Relaxed surfaces of CaSe (F-43m)

Miller indices refer to the conventional cell with roughly a = 6.5 Å. A slab's termination, or an adsorbate's site, needn't be the most stable one. Unless it was free, the lattice is the bulk crystal's, which may come from another functional.

A (110) slab (7 Ca and 7 Se atoms), relaxed in r2SCAN+rVV10:
14
Lattice="4.6187 0 0 0 6.5318 0 0 0 28.876" pbc="T T F"
Se 2.309 1.645 7.459
Ca 0 0.194 7.735
Ca 2.309 3.218 9.773
Se 0 4.862 9.823
Se 2.309 1.598 12.114
Ca 0 6.493 12.141
Ca 2.309 3.216 14.438
Se 0 4.85 14.438
Ca 0 6.493 16.735
Se 2.309 1.598 16.762
Ca 2.309 3.218 19.103
Se 0 4.862 19.053
Ca 0 0.194 21.141
Se 2.309 1.645 21.417

A (211) slab (12 Ca and 12 Se atoms), relaxed in r2SCAN+rVV10 with the first 8 atoms held:
24
Lattice="4.6187 0 0 0 11.3133 0 0 0 29.6862" pbc="T T F"
Ca 2.309 0 12.843
Se 2.309 8.485 12.843
Se 0 4.714 14.176
Ca 0 7.542 14.176
Se 2.309 0.943 15.51
Ca 2.309 3.771 15.51
Ca 0 0 16.843
Se 0 8.485 16.843
Se 2.307 0.608 8.023
Ca 4.614 2.332 8.655
Ca 4.616 10.332 8.898
Se 4.618 7.614 9.013
Se 2.309 4.005 10.084
Ca 2.309 6.946 10.312
Se 0 0.793 11.361
Ca 0 3.588 11.698
Se 2.302 4.7 18.236
Ca 2.31 7.572 18.215
Se 4.606 0.776 19.543
Ca 4.612 3.604 19.473
Ca 2.296 11.035 20.713
Se 2.315 8.371 20.879
Ca 2.303 5.796 21.851
Se 4.612 4.308 22.127

A (210) slab (22 Ca and 22 Se atoms), relaxed in r2SCAN+rVV10 with the first 22 atoms held:
44
Lattice="7.9997 0 0 -2.6666 11.9253 0 0 0 31.086" pbc="T T F"
Se 0 1.789 11.892
Se 2.667 7.751 11.892
Ca 5.333 1.193 12.622
Ca 0 7.155 12.622
Se 4 3.578 13.352
Se -1.333 9.54 13.352
Ca 1.333 2.981 14.082
Ca 4 8.944 14.082
Se 0 5.366 14.813
Se 2.667 11.329 14.813
Ca 5.333 4.77 15.543
Ca 0 10.733 15.543
Se 1.333 1.193 16.273
Se 4 7.155 16.273
Ca 6.666 0.596 17.004
Ca 1.333 6.559 17.004
Se 5.333 2.981 17.734
Se 0 8.944 17.734
Ca 2.667 2.385 18.464
Ca 5.333 8.348 18.464
Se 1.333 4.77 19.194
Se 4 10.733 19.194
Se 6.8 3.717 7.402
Ca 5.657 6.23 8.261
Ca 4.703 2.44 8.581
Se 3.102 4.71 8.883
Se 5.521 9.224 9.047
Ca 0.465 3.702 9.639
Ca 2.923 9.575 9.807
Se 4.089 0.084 10.219
Se -1.213 5.635 10.73
Ca -1.341 11.134 10.948
Ca 4.101 5.467 11.384
Ca 6.642 4.267 19.73
Ca 1.256 10.033 20.049
Se 2.598 0.617 20.721
Se 5.682 6.666 20.724
Ca 7.83 0.49 21.148
Ca 2.973 6.171 21.282
Se 6.539 2.785 22.118
Se 1.255 8.191 22.075
Ca 3.782 2.405 22.577
Ca -0.175 5.828 22.615
Se 2.199 4.442 23.323

A (331) slab (10 Ca and 10 Se atoms), relaxed in r2SCAN+rVV10 with the first 8 atoms held:
20
Lattice="4.6187 0 0 2.3093 10.0661 0 0 0 28.881" pbc="T T F"
Se 2.309 2.649 12.005
Ca 4.619 1.06 12.38
Se 4.619 6.358 13.504
Ca 2.309 4.768 13.879
Se 0 0 15.002
Ca 4.619 8.477 15.377
Se 2.309 3.709 16.501
Ca 4.619 2.119 16.876
Se 2.309 1.297 7.659
Ca 2.309 10.023 8.116
Se 4.619 5.219 9.006
Ca 2.309 3.659 9.202
Se 2.309 8.897 10.705
Ca 4.619 7.279 10.783
Se 4.619 7.481 18.065
Ca 2.309 5.89 18.268
Se 4.619 1.154 19.701
Ca 4.619 9.654 19.688
Ca 4.619 3.699 20.948
Se 2.309 5.143 21.002
